Relaxed structures from a DFT study of the intrinsic stacking fault on (111) in a random zinc-blende Zn0.833Be0.167Se alloy

They can include metastable forms and reference structures, such as a clean host or a free molecule. Learned potentials proposed many of the starting structures, and made any amorphous part.

The alloy (Be12Se72Zn60), relaxed in r2SCAN:
144
Lattice="11.8404 -6.836 0 0 13.6721 0 0 -2.2787 19.3604" pbc="T T T"
Zn 11.755 -2.256 0.343
Zn 9.791 -5.664 0.404
Zn 3.979 -2.275 0.385
Be 7.937 -2.285 0.395
Zn 1.96 1.134 0.429
Zn 6.004 1.094 0.402
Be 9.864 1.094 0.402
Zn 3.966 4.539 0.412
Zn 7.95 4.546 0.369
Zn 11.78 4.525 0.443
Zn 1.937 7.983 0.395
Zn 5.985 8.021 0.413
Se 7.903 -2.44 2.695
Se 9.904 1.138 2.666
Se 3.922 -2.272 2.82
Se 11.822 -2.305 2.781
Se 5.966 1.131 2.833
Se 8.035 4.656 2.823
Se 1.98 7.989 2.828
Se 9.708 -5.752 2.874
Se 1.95 1.129 2.863
Se 4 4.532 2.853
Se 11.706 4.676 2.894
Se 6.037 8.048 2.872
Zn 9.818 -1.153 3.544
Be 7.89 -4.564 3.578
Zn 11.749 -4.595 3.606
Zn 5.961 -1.189 3.606
Zn 7.964 2.322 3.563
Zn 11.837 2.339 3.639
Zn 1.976 5.674 3.606
Zn 5.988 5.719 3.64
Be 9.84 5.75 3.608
Zn 1.954 -1.151 3.727
Zn 3.961 2.227 3.697
Zn 3.972 9.121 3.66
Se 7.84 -4.503 5.855
Se 9.885 5.726 5.865
Se 11.818 -4.574 6.039
Se 9.839 -1.081 5.993
Se 7.948 2.308 6.003
Se 1.965 5.655 6.042
Se 5.815 -1.072 6.066
Se 3.94 2.066 6.146
Se 5.893 5.653 6.076
Se 0.182 9.236 6.098
Se 3.832 9.174 6.107
Se 2.131 -1.213 6.189
Zn 7.902 6.873 6.744
Zn 5.876 -3.384 6.844
Zn 9.822 -3.392 6.796
Zn 0.049 -0.05 6.806
Zn 9.938 3.46 6.81
Zn 0.008 6.893 6.82
Be 3.981 -0.069 6.922
Zn 7.844 0.034 6.852
Zn 5.911 3.329 6.889
Zn 1.984 3.359 6.866
Zn 3.917 6.852 6.868
Be 2.047 10.3 6.898
Se 9.803 -3.373 9.245
Se 4.093 -0.084 9.236
Se 0.009 0.005 9.241
Se 7.874 6.84 9.194
Se 2.123 10.331 9.183
Se 5.816 -3.352 9.298
Se 11.812 0.037 9.255
Se 7.784 0.087 9.296
Se 5.918 3.217 9.337
Se 1.95 3.395 9.298
Se 9.901 3.426 9.252
Se 3.938 6.802 9.302
Zn 9.851 -5.683 10.044
Be 3.971 -2.255 9.993
Zn 2.056 1.072 10.046
Zn 7.878 4.533 10.038
Zn 11.808 -2.25 10.105
Zn 7.828 -2.213 10.105
Be 5.938 1.068 10.081
Zn 9.824 1.145 10.141
Zn 3.968 4.492 10.099
Zn 1.966 8.024 10.083
Zn 5.91 7.999 10.081
Zn 0.07 11.389 10.056
Se 3.914 -2.296 12.283
Se 6.078 1.052 12.392
Se 9.849 -5.646 12.482
Se 1.978 1.142 12.498
Se 3.981 4.532 12.535
Se 7.917 4.566 12.477
Se 11.802 4.554 12.505
Se 1.806 7.902 12.539
Se 5.921 7.987 12.527
Se 7.898 -2.135 12.552
Se 11.82 -2.134 12.562
Se 9.852 1.001 12.603
Zn 4.011 -0.019 13.22
Zn 11.807 -6.816 13.348
Zn 5.901 -3.356 13.268
Be 7.918 -0.018 13.278
Be 11.781 -0.005 13.309
Zn 9.841 3.35 13.349
Zn 5.98 3.353 13.306
Zn 1.951 3.45 13.322
Zn 3.899 6.848 13.32
Zn 1.96 10.241 13.265
Zn 9.856 -3.371 13.36
Zn 7.914 6.835 13.384
Se 7.886 -0.053 15.567
Se 11.812 -0.007 15.576
Se 5.921 -3.416 15.72
Se 3.951 0.034 15.672
Se 1.929 10.305 15.711
Se 11.683 -6.749 15.809
Se 9.846 -3.602 15.8
Se 1.987 3.449 15.765
Se 6.076 3.503 15.763
Se 9.733 3.457 15.804
Se 8.021 6.75 15.841
Se 3.975 6.869 15.765
Zn 3.941 -2.253 16.528
Zn 11.786 -2.279 16.532
Zn 1.937 1.139 16.526
Zn 9.83 1.106 16.504
Zn 5.971 1.162 16.495
Be 7.922 4.573 16.542
Zn 1.932 7.99 16.501
Be 9.814 -5.733 16.587
Zn 7.921 -2.309 16.583
Zn 4.013 4.565 16.557
Zn 11.762 4.597 16.554
Zn 6.008 7.966 16.565
Se 7.888 4.533 18.797
Se 9.732 -5.648 18.871
Se 5.955 1.109 18.937
Se 1.96 7.999 18.946
Se 6.07 -5.594 19.01
Se 3.965 -2.255 18.956
Se 11.715 -2.197 18.979
Se 9.863 0.94 18.963
Se 1.945 1.154 18.962
Se 3.969 4.582 18.998
Se 11.793 4.556 18.993
Se 8.035 -2.37 19.062

The alloy (Be12Se72Zn60), relaxed in r2SCAN:
144
Lattice="11.8404 -6.836 0 0 13.6721 0 1.9734 1.1393 19.3593" pbc="T T T"
Zn 11.754 -2.249 0.345
Be 7.937 -2.288 0.398
Zn 1.963 1.137 0.426
Zn 6.003 1.092 0.401
Be 9.868 1.095 0.403
Zn 3.97 4.544 0.412
Zn 7.958 4.544 0.371
Zn 11.786 4.528 0.443
Zn 1.935 7.985 0.395
Zn 5.989 8.022 0.413
Zn 9.8 8.011 0.403
Zn 3.983 11.395 0.387
Se 7.902 -2.443 2.7
Se 9.903 1.138 2.667
Se 11.818 -2.305 2.784
Se 5.966 1.126 2.832
Se 8.037 4.652 2.825
Se 1.978 7.988 2.826
Se 3.922 11.398 2.821
Se 1.953 1.131 2.86
Se 3.999 4.532 2.855
Se 11.705 4.676 2.892
Se 9.708 7.923 2.873
Se 6.035 8.046 2.871
Zn 11.75 -4.599 3.607
Zn 5.961 -1.192 3.612
Zn 9.816 -1.151 3.551
Zn 7.962 2.318 3.568
Zn 11.836 2.338 3.637
Zn 1.973 5.674 3.605
Zn 5.989 5.718 3.638
Be 9.839 5.755 3.603
Be 7.886 9.105 3.582
Zn 3.966 2.226 3.698
Zn 3.971 9.12 3.659
Zn 1.953 12.524 3.718
Se 9.884 5.739 5.859
Se 7.829 9.165 5.861
Se 11.821 -4.581 6.039
Se 9.84 -1.076 6.002
Se 7.947 2.306 6.01
Se 1.961 5.656 6.04
Se 5.817 -1.072 6.073
Se 3.954 2.065 6.147
Se 12.02 2.4 6.094
Se 5.893 5.659 6.075
Se 3.826 9.176 6.104
Se 2.127 12.463 6.177
Zn 9.819 -3.397 6.774
Zn 11.852 0.062 6.838
Zn 1.993 3.354 6.848
Zn 9.938 3.477 6.786
Zn 11.89 6.779 6.82
Zn 7.901 6.868 6.761
Be 3.974 -0.076 6.92
Zn 7.844 0.033 6.875
Zn 5.918 3.343 6.898
Zn 3.912 6.853 6.863
Be 2.04 10.308 6.883
Zn 5.865 10.29 6.855
Se 9.79 -3.389 9.217
Se 4.069 -0.098 9.231
Se 9.906 3.459 9.223
Se 7.873 6.823 9.217
Se 2.107 10.345 9.164
Se 11.821 0.045 9.278
Se 7.772 0.087 9.322
Se 5.923 3.241 9.348
Se 1.958 3.383 9.276
Se 3.931 6.803 9.296
Se 11.847 6.815 9.26
Se 5.787 10.322 9.314
Zn 11.803 -2.276 10.046
Zn 2.043 1.07 10.048
Be 5.889 1.078 10.049
Zn 9.854 7.985 10.044
Be 3.93 11.404 10.022
Zn 7.821 -2.235 10.096
Zn 9.822 1.192 10.096
Zn 3.953 4.498 10.104
Zn 7.902 4.521 10.104
Zn 11.909 4.529 10.114
Zn 5.905 7.995 10.073
Zn 1.984 8.058 10.079
Se 5.88 1.105 12.324
Se 3.778 11.311 12.34
Se 7.891 -2.268 12.536
Se 11.816 -2.23 12.486
Se 1.934 1.131 12.501
Se 9.867 1.289 12.549
Se 3.944 4.567 12.542
Se 5.96 7.954 12.514
Se 9.894 7.979 12.48
Se 1.958 8.127 12.539
Se 11.844 4.409 12.581
Se 8.066 4.483 12.562
Zn 3.919 -0.064 13.23
Zn 7.883 0.057 13.283
Zn 11.829 0.053 13.345
Zn 5.968 3.384 13.261
Be 9.921 3.393 13.318
Zn 11.821 6.757 13.342
Zn 3.928 6.888 13.323
Be 1.938 10.257 13.253
Zn 5.84 10.279 13.268
Zn 9.886 -3.426 13.386
Zn 1.929 3.431 13.357
Zn 7.955 6.811 13.354
Se 1.968 10.256 15.535
Se 9.885 3.358 15.595
Se 3.9 0.033 15.682
Se 7.903 0.004 15.731
Se 5.92 3.446 15.707
Se 5.941 10.294 15.725
Se 9.995 -3.504 15.843
Se 11.83 -0.183 15.789
Se 1.817 3.501 15.816
Se 3.965 6.872 15.765
Se 8.049 6.934 15.797
Se 11.706 6.872 15.799
Zn 5.906 1.148 16.525
Zn 1.9 1.168 16.544
Zn 11.834 4.523 16.502
Zn 3.906 4.562 16.534
Zn 7.954 4.577 16.499
Zn 1.925 7.989 16.517
Zn 3.912 11.405 16.5
Zn 7.975 -2.292 16.554
Be 11.79 -2.313 16.586
Zn 9.909 1.1 16.595
Zn 5.979 8.003 16.559
Be 9.901 7.995 16.552
Se 9.871 7.952 18.804
Se 11.707 -2.226 18.87
Se 7.933 4.528 18.942
Se 3.938 11.417 18.942
Se 13.773 -5.699 18.985
Se 8.044 -2.179 19.004
Se 5.938 1.158 18.954
Se 13.69 1.226 18.969
Se 11.846 4.358 18.961
Se 3.918 4.579 18.969
Se 5.943 8.008 18.998
Se 10.012 1.045 19.07

The alloy (Be12Se72Zn60), relaxed in r2SCAN:
144
Lattice="11.8404 -6.836 0 0 13.6721 0 -1.9734 1.1393 19.3595" pbc="T T T"
Zn 11.744 -2.256 0.349
Zn 3.979 -2.277 0.389
Be 7.938 -2.288 0.399
Zn 1.97 1.129 0.422
Zn 6.003 1.094 0.396
Be 9.867 1.091 0.404
Zn 3.972 4.543 0.408
Zn 11.786 4.52 0.443
Zn 7.956 4.552 0.366
Zn 1.931 7.978 0.398
Zn 5.987 8.023 0.413
Zn 9.792 8.016 0.405
Se 7.905 -2.443 2.701
Se 9.907 1.135 2.669
Se 5.966 1.131 2.826
Se -0.026 4.529 2.788
Se 8.04 4.656 2.819
Se 1.975 7.986 2.83
Se 3.922 11.399 2.822
Se 1.954 1.127 2.859
Se 4.001 4.535 2.851
Se 9.711 7.925 2.874
Se 6.036 8.05 2.871
Se -0.132 11.509 2.896
Zn 5.963 -1.187 3.603
Zn 9.815 -1.151 3.56
Zn -0.085 2.237 3.611
Zn 7.965 2.32 3.556
Zn 1.972 5.671 3.606
Zn 5.993 5.721 3.63
Be 9.842 5.756 3.602
Be 7.89 9.104 3.583
Zn -0.004 9.173 3.649
Zn 3.963 2.228 3.692
Zn 3.968 9.12 3.658
Zn 1.954 12.523 3.728
Se 7.835 -4.51 5.861
Se 9.886 5.74 5.859
Se 9.833 -1.076 6.011
Se -0.014 2.263 6.045
Se 7.947 2.306 5.995
Se 1.954 5.659 6.042
Se 5.816 -1.066 6.063
Se 3.945 2.071 6.14
Se 5.898 5.663 6.063
Se 0.175 9.239 6.109
Se 3.819 9.174 6.104
Se 2.127 -1.205 6.189
Zn 5.866 -3.381 6.824
Zn 9.822 -3.399 6.785
Zn 9.927 3.478 6.79
Zn 0.003 6.897 6.846
Zn 7.906 6.866 6.767
Zn 0.045 13.624 6.824
Be 3.98 -0.065 6.916
Zn 7.837 0.04 6.878
Zn 5.917 3.344 6.865
Zn 1.995 3.364 6.87
Zn 3.914 6.846 6.852
Be 2.04 10.312 6.901
Se 9.798 -3.389 9.231
Se 4.091 -0.078 9.226
Se 9.88 3.462 9.226
Se 7.877 6.813 9.224
Se 2.117 10.352 9.188
Se -0.001 0 9.262
Se 7.765 0.101 9.327
Se 5.926 3.242 9.309
Se 1.972 3.401 9.303
Se 3.945 6.785 9.282
Se -0.028 6.881 9.287
Se 5.798 10.32 9.274
Be 3.975 -2.244 10.002
Zn 2.055 1.07 10.03
Zn 5.906 8.002 10.043
Zn 7.815 -2.229 10.062
Be 5.901 1.12 10.069
Zn 9.815 1.197 10.108
Zn 3.992 4.491 10.13
Zn 7.871 4.512 10.129
Zn -0.036 4.565 10.081
Zn 1.999 8.038 10.052
Zn 9.839 7.988 10.08
Zn 0.05 11.377 10.081
Se 3.94 -2.271 12.306
Se 5.914 1.266 12.374
Se 7.873 -2.231 12.494
Se 1.955 1.103 12.476
Se -0.009 4.57 12.528
Se 2.008 7.961 12.499
Se 5.951 7.978 12.479
Se 9.819 7.975 12.527
Se -0.154 11.297 12.533
Se 9.844 1.285 12.563
Se 7.886 4.411 12.598
Se 4.12 4.477 12.578
Zn 3.991 0.005 13.238
Zn 5.901 -3.404 13.324
Zn 7.849 0.063 13.313
Zn 2.017 3.408 13.294
Be 5.967 3.36 13.276
Be 9.815 3.404 13.306
Zn 4.005 6.816 13.34
Zn -0.019 6.886 13.325
Zn 1.965 10.278 13.274
Zn -0.039 13.625 13.296
Zn 9.825 -3.398 13.375
Zn 7.865 6.759 13.364
Se 5.931 3.326 15.566
Se 9.847 3.41 15.573
Se -0.058 0.039 15.737
Se 3.976 -0.019 15.693
Se 1.967 3.455 15.732
Se 2.023 10.297 15.727
Se 9.707 -3.333 15.828
Se 7.874 -0.183 15.765
Se 0.02 6.874 15.768
Se 4.101 6.928 15.787
Se 7.753 6.866 15.815
Se 6.039 10.17 15.8
Zn 1.982 1.139 16.507
Zn 9.809 1.137 16.521
Zn 7.861 4.509 16.506
Zn 4.017 4.571 16.489
Be 5.946 8.001 16.538
Zn -0.027 11.393 16.498
Zn 4.046 -2.294 16.569
Be 7.83 -2.311 16.564
Zn 5.96 1.085 16.596
Zn -0.047 4.569 16.552
Zn 2.039 8.002 16.558
Zn 9.778 8.009 16.571
Se 5.919 7.96 18.795
Se 7.752 -2.226 18.857
Se 1.999 1.154 18.943
Se 3.991 4.53 18.935
Se -0.008 11.409 18.944
Se 4.097 -2.176 19.01
Se 9.739 1.217 18.972
Se 7.892 4.355 18.964
Se -0.033 4.577 18.982
Se 1.994 8.007 18.997
Se 9.819 7.973 19.005
Se 6.063 1.043 19.068

The alloy (Be12Se72Zn60), relaxed in r2SCAN:
144
Lattice="11.8404 -6.836 0 0 13.6721 0 1.9734 1.1393 19.3615" pbc="T T T"
Zn 3.995 -2.259 0.401
Be 7.933 -2.287 0.389
Zn 11.74 -2.257 0.355
Zn 1.972 1.126 0.403
Zn 6.011 1.089 0.396
Be 9.863 1.093 0.403
Zn 3.958 4.541 0.412
Zn 7.943 4.543 0.382
Zn 1.922 7.982 0.4
Zn 5.977 8.021 0.409
Zn 9.79 8.006 0.407
Zn 11.789 4.534 0.452
Se 7.902 -2.441 2.693
Se 9.902 1.135 2.669
Se 11.817 -2.306 2.79
Se 1.958 1.125 2.842
Se 5.972 1.126 2.826
Se 8.032 4.655 2.835
Se 1.973 7.989 2.831
Se 3.929 11.407 2.831
Se 3.997 4.535 2.855
Se 11.707 4.68 2.902
Se 9.708 7.92 2.873
Se 6.032 8.047 2.867
Zn 11.757 -4.604 3.596
Zn 5.97 -1.186 3.616
Zn 9.813 -1.153 3.553
Zn 7.964 2.319 3.569
Zn 11.833 2.34 3.644
Zn 1.972 5.676 3.611
Zn 5.984 5.722 3.644
Be 9.838 5.755 3.611
Be 7.887 9.104 3.574
Zn 3.966 2.224 3.683
Zn 3.969 9.122 3.653
Zn 1.957 12.528 3.729
Se 9.884 5.737 5.868
Se 7.834 9.159 5.851
Se 11.826 -4.585 6.028
Se 9.836 -1.079 6.004
Se 7.946 2.306 6.011
Se 1.958 5.66 6.046
Se 5.824 -1.067 6.076
Se 3.953 2.067 6.132
Se 12.02 2.404 6.104
Se 5.887 5.664 6.081
Se 3.828 9.178 6.099
Se 2.137 12.467 6.189
Zn 9.823 -3.404 6.767
Zn 11.845 0.063 6.837
Zn 1.994 3.354 6.841
Zn 9.933 3.474 6.799
Zn 11.894 6.781 6.821
Zn 7.9 6.866 6.768
Zn 5.874 10.288 6.835
Be 3.989 -0.062 6.924
Zn 7.849 0.036 6.885
Zn 5.913 3.342 6.886
Zn 3.907 6.86 6.873
Be 2.049 10.309 6.892
Se 9.802 -3.402 9.209
Se 4.105 -0.069 9.24
Se 9.896 3.454 9.236
Se 7.873 6.82 9.226
Se 2.135 10.346 9.174
Se 11.808 0.041 9.276
Se 7.788 0.091 9.335
Se 5.91 3.245 9.335
Se 1.967 3.382 9.267
Se 3.924 6.823 9.308
Se 11.861 6.819 9.259
Se 5.815 10.322 9.287
Zn 11.813 -2.283 10.03
Zn 2.062 1.07 10.044
Zn 9.863 7.974 10.045
Be 3.982 11.435 9.989
Zn 7.839 -2.239 10.079
Be 5.935 1.11 10.085
Zn 9.827 1.188 10.13
Zn 3.951 4.514 10.092
Zn 7.876 4.513 10.095
Zn 11.92 4.524 10.07
Zn 5.91 8.008 10.072
Zn 1.959 8.053 10.09
Se 3.961 11.411 12.27
Se 6.066 1.209 12.379
Se 7.929 -2.281 12.51
Se 11.807 -2.286 12.464
Se 1.978 1.121 12.491
Se 11.843 4.402 12.522
Se 3.899 4.584 12.523
Se 9.879 7.923 12.479
Se 5.914 7.971 12.51
Se 1.796 8.059 12.546
Se 9.861 1.283 12.586
Se 7.9 4.414 12.551
Zn 5.922 -1.103 13.214
Zn 9.887 -1.067 13.321
Zn 4.008 2.257 13.257
Be 7.931 2.273 13.269
Be 11.782 2.294 13.299
Zn 9.884 5.636 13.335
Zn 1.894 5.73 13.35
Zn 5.929 5.662 13.309
Zn 3.89 9.149 13.253
Zn 7.922 9.093 13.344
Zn 1.983 12.476 13.254
Zn 11.823 -4.556 13.363
Se 7.93 2.268 15.564
Se 11.807 2.305 15.564
Se 5.955 -1.179 15.675
Se 3.926 2.252 15.701
Se 5.892 5.683 15.744
Se 3.932 9.093 15.711
Se 1.966 12.544 15.704
Se 11.698 -4.469 15.831
Se 9.992 -1.194 15.766
Se 1.79 5.601 15.808
Se 9.892 5.868 15.782
Se 8.021 9.047 15.794
Zn 5.95 1.134 16.476
Zn 1.894 1.172 16.534
Zn 3.884 4.541 16.534
Zn 7.928 4.561 16.494
Zn 11.826 4.551 16.538
Zn 1.894 7.964 16.514
Be 9.879 8.016 16.544
Zn 3.944 11.396 16.538
Zn 7.963 -2.294 16.55
Be 11.766 -2.298 16.575
Zn 9.9 1.12 16.552
Zn 5.95 7.98 16.554
Se 9.86 7.949 18.806
Se 11.695 -2.232 18.871
Se 5.957 1.161 18.92
Se 7.922 4.525 18.945
Se 13.764 -5.697 18.98
Se 8.038 -2.177 19.003
Se 10.013 1.046 19.04
Se 13.678 1.216 18.972
Se 11.841 4.364 18.991
Se 3.903 4.576 18.972
Se 5.927 8.005 18.998
Se 3.953 11.425 18.978

The alloy (Be12Se72Zn60), relaxed in r2SCAN:
144
Lattice="11.8404 -6.836 0 0 13.6721 0 -1.9734 1.1393 19.3596" pbc="T T T"
Zn 11.735 -2.248 0.343
Zn 3.987 -2.272 0.399
Be 7.939 -2.29 0.403
Zn 1.964 1.13 0.42
Zn 6.009 1.09 0.393
Be 9.871 1.09 0.407
Zn 11.79 4.524 0.441
Zn 3.947 4.562 0.417
Zn 7.945 4.554 0.387
Zn 1.921 7.982 0.394
Zn 5.969 8.021 0.406
Zn 9.78 8.014 0.405
Se 7.903 -2.443 2.701
Se 9.908 1.133 2.671
Se 5.971 1.129 2.826
Se -0.028 4.531 2.782
Se 8.036 4.658 2.838
Se 1.97 7.986 2.825
Se 3.924 11.403 2.829
Se 1.954 1.128 2.854
Se 3.991 4.543 2.858
Se 9.707 7.922 2.873
Se 6.029 8.046 2.864
Se -0.131 11.513 2.896
Zn 5.966 -1.185 3.61
Zn 9.814 -1.153 3.559
Zn -0.087 2.237 3.601
Zn 7.967 2.319 3.565
Zn 1.963 5.676 3.614
Zn 5.984 5.723 3.643
Be 9.843 5.755 3.611
Be 7.885 9.102 3.576
Zn -0.005 9.177 3.647
Zn 3.965 2.229 3.683
Zn 3.966 9.119 3.651
Zn 1.954 12.527 3.73
Se 7.837 -4.513 5.851
Se 9.891 5.736 5.869
Se 9.84 -1.081 6.009
Se -0.012 2.251 6.035
Se 7.951 2.307 6.007
Se 1.954 5.659 6.049
Se 5.826 -1.066 6.069
Se 3.948 2.068 6.133
Se 5.888 5.663 6.079
Se 0.182 9.24 6.107
Se 3.826 9.174 6.095
Se 2.135 -1.204 6.191
Zn 5.872 -3.384 6.821
Zn 9.827 -3.407 6.773
Zn 9.936 3.473 6.805
Zn 0.005 6.9 6.847
Zn 7.905 6.865 6.76
Zn 0.053 13.619 6.836
Be 3.99 -0.064 6.918
Zn 7.851 0.038 6.879
Zn 5.913 3.339 6.875
Zn 1.992 3.357 6.858
Zn 3.906 6.857 6.871
Be 2.051 10.31 6.891
Se 9.808 -3.406 9.216
Se 4.108 -0.076 9.231
Se 9.895 3.453 9.244
Se 7.872 6.818 9.216
Se 2.138 10.352 9.172
Se 5.811 -3.354 9.271
Se 7.792 0.093 9.328
Se 5.908 3.235 9.321
Se 1.96 3.388 9.288
Se 3.918 6.816 9.306
Se -0.03 6.883 9.288
Se 0.013 13.661 9.279
Be 3.989 -2.242 9.989
Zn 7.835 -2.242 10.048
Zn 2.073 1.066 10.038
Zn 5.906 8.003 10.048
Be 5.933 1.1 10.073
Zn 9.827 1.187 10.146
Zn 3.962 4.507 10.096
Zn 7.864 4.512 10.079
Zn -0.037 4.566 10.061
Zn 9.845 7.975 10.072
Zn 1.965 8.065 10.09
Zn 0.081 11.359 10.075
Se 3.982 -2.268 12.278
Se 6.065 1.194 12.365
Se 7.918 -2.29 12.473
Se 2.015 1.108 12.482
Se 7.873 4.412 12.53
Se -0.049 4.577 12.501
Se 3.933 4.574 12.529
Se 9.838 7.928 12.511
Se 5.913 7.966 12.482
Se 1.816 8.085 12.544
Se 0.011 11.232 12.527
Se 9.856 1.28 12.607
Zn 5.941 -1.108 13.228
Be 7.904 2.276 13.244
Zn 4.035 2.25 13.286
Zn 0.004 2.26 13.28
Zn 9.866 5.608 13.296
Zn 1.932 5.749 13.292
Zn 5.94 5.688 13.349
Be -0.052 9.123 13.318
Zn 3.923 9.147 13.277
Zn 2.003 12.463 13.255
Zn 9.826 -1.073 13.361
Zn 7.869 9.119 13.38
Se 7.85 2.294 15.525
Se -0.02 9.079 15.591
Se 6.038 -1.197 15.701
Se -0.024 2.254 15.722
Se 4.016 2.27 15.738
Se 1.942 5.687 15.733
Se 9.853 5.71 15.737
Se 4.069 9.062 15.745
Se 2.04 12.48 15.705
Se 7.75 -4.466 15.839
Se 9.686 -1.234 15.811
Se 5.948 5.879 15.792
Zn 1.996 1.123 16.506
Zn 9.792 1.14 16.479
Zn -0.061 4.547 16.543
Zn 7.871 4.534 16.533
Zn 3.982 4.598 16.533
Zn 1.994 7.995 16.511
Be 5.924 8.027 16.531
Zn 0.006 11.366 16.499
Zn 4.044 -2.303 16.564
Be 7.808 -2.292 16.551
Zn 5.993 1.085 16.585
Zn 9.783 8.015 16.555
Se 5.904 7.956 18.797
Se 7.743 -2.227 18.857
Se 1.998 1.157 18.946
Se 9.735 1.223 18.945
Se 0.005 11.415 18.948
Se 4.099 -2.175 19.009
Se 7.886 4.358 18.988
Se 3.968 4.541 18.976
Se -0.045 4.58 18.979
Se 1.974 8.016 18.963
Se 9.811 7.977 18.996
Se 6.077 1.037 19.062

The alloy (Be12Se72Zn60), relaxed in r2SCAN:
144
Lattice="11.8404 -6.836 0 0 13.6721 0 0 -2.2787 19.3625" pbc="T T T"
Zn 9.787 -5.681 0.384
Zn 3.984 -2.272 0.399
Be 7.935 -2.296 0.409
Zn 11.745 -2.272 0.367
Zn 1.96 1.127 0.406
Zn 6.007 1.102 0.398
Be 9.865 1.1 0.403
Zn 3.961 4.54 0.414
Zn 7.951 4.549 0.391
Zn 1.931 7.992 0.395
Zn 5.989 8.006 0.395
Zn 11.786 4.536 0.45
Se 7.904 -2.445 2.705
Se 9.904 1.144 2.671
Se 3.928 -2.271 2.829
Se 11.816 -2.312 2.8
Se 1.95 1.124 2.844
Se 5.968 1.132 2.829
Se 8.033 4.657 2.838
Se 1.978 7.991 2.828
Se 9.708 -5.757 2.858
Se 3.993 4.533 2.856
Se 11.709 4.679 2.899
Se 6.036 8.042 2.857
Be 7.889 -4.573 3.573
Zn 11.75 -4.609 3.602
Zn 5.967 -1.185 3.613
Zn 9.815 -1.147 3.554
Zn 7.962 2.32 3.571
Zn 11.839 2.34 3.646
Zn 1.97 5.678 3.612
Zn 5.981 5.722 3.642
Be 9.841 5.755 3.607
Zn 1.958 -1.146 3.728
Zn 3.959 2.224 3.685
Zn 3.975 9.118 3.653
Se 7.837 -4.512 5.849
Se 9.887 5.74 5.863
Se 11.825 -4.585 6.033
Se 9.837 -1.076 6.007
Se 7.948 2.309 6.011
Se 1.955 5.663 6.048
Se 5.826 -1.065 6.074
Se 3.947 2.068 6.134
Se 5.884 5.664 6.078
Se 0.183 9.239 6.106
Se 3.828 9.177 6.098
Se 2.139 -1.204 6.188
Zn 5.874 -3.384 6.829
Zn 9.825 -3.402 6.771
Zn 0.056 -0.056 6.822
Zn 1.99 3.358 6.849
Zn 9.938 3.476 6.794
Zn 0.003 6.899 6.85
Zn 7.899 6.867 6.756
Be 3.991 -0.061 6.924
Zn 7.849 0.041 6.886
Zn 5.91 3.341 6.878
Zn 3.906 6.861 6.874
Be 2.05 10.311 6.894
Se 9.805 -3.405 9.215
Se 4.109 -0.07 9.241
Se 9.899 3.455 9.23
Se 7.868 6.821 9.212
Se 2.132 10.352 9.177
Se 5.809 -3.359 9.28
Se 0.023 -0.018 9.26
Se 11.802 0.037 9.292
Se 7.788 0.092 9.336
Se 5.911 3.239 9.326
Se 1.965 3.386 9.278
Se 3.917 6.821 9.308
Zn 9.858 -5.707 10.035
Be 3.984 -2.237 9.989
Zn 2.067 1.071 10.041
Zn 11.811 -2.286 10.062
Zn 7.831 -2.243 10.06
Be 5.939 1.11 10.091
Zn 9.822 1.197 10.14
Zn 3.961 4.512 10.09
Zn 7.874 4.515 10.067
Zn 5.905 7.999 10.071
Zn 1.954 8.061 10.086
Zn 0.073 11.363 10.083
Se 3.969 -2.256 12.272
Se 6.074 1.217 12.393
Se 9.868 -5.768 12.468
Se 7.913 -2.287 12.486
Se 11.805 -2.288 12.502
Se 1.99 1.121 12.486
Se 7.895 4.424 12.516
Se 11.827 4.413 12.539
Se 3.928 4.586 12.52
Se 5.915 7.957 12.51
Se 1.795 8.079 12.539
Se 9.847 1.306 12.598
Zn 1.984 -1.197 13.244
Zn 5.929 -1.096 13.229
Zn 3.901 9.151 13.245
Zn 7.922 -4.58 13.324
Zn 11.815 -4.592 13.345
Zn 9.851 -1.056 13.29
Zn 4.013 2.261 13.265
Be 7.92 2.319 13.287
Be 11.778 2.303 13.314
Zn 1.926 5.746 13.309
Zn 5.953 5.658 13.343
Zn 9.85 5.63 13.364
Se 11.813 2.299 15.584
Se 7.899 2.451 15.599
Se 1.955 -1.172 15.691
Se 5.962 -1.143 15.695
Se 9.84 -1.113 15.722
Se 3.929 2.255 15.71
Se 3.994 9.09 15.701
Se 11.667 -4.665 15.806
Se 8.028 -4.618 15.769
Se 6.045 5.633 15.791
Se 1.96 5.664 15.754
Se 9.724 5.776 15.825
Zn 3.962 -2.279 16.519
Zn 1.924 1.117 16.524
Zn 5.976 1.179 16.494
Zn 9.828 1.189 16.507
Be 7.902 4.576 16.49
Zn 11.762 4.572 16.507
Zn 1.947 7.997 16.499
Be 9.797 -5.728 16.577
Zn 7.925 -2.322 16.614
Zn 11.783 -2.316 16.563
Zn 3.988 4.544 16.551
Zn 6 7.96 16.564
Se 7.888 4.512 18.766
Se 9.723 -5.656 18.874
Se 5.959 1.123 18.944
Se 6.067 -5.601 19.013
Se 3.976 -2.258 18.952
Se 11.712 -2.213 19.01
Se 9.866 0.965 18.97
Se 1.937 1.156 18.965
Se 11.792 4.55 18.956
Se 3.957 4.583 18.995
Se 1.967 8.013 18.95
Se 8.039 -2.383 19.086
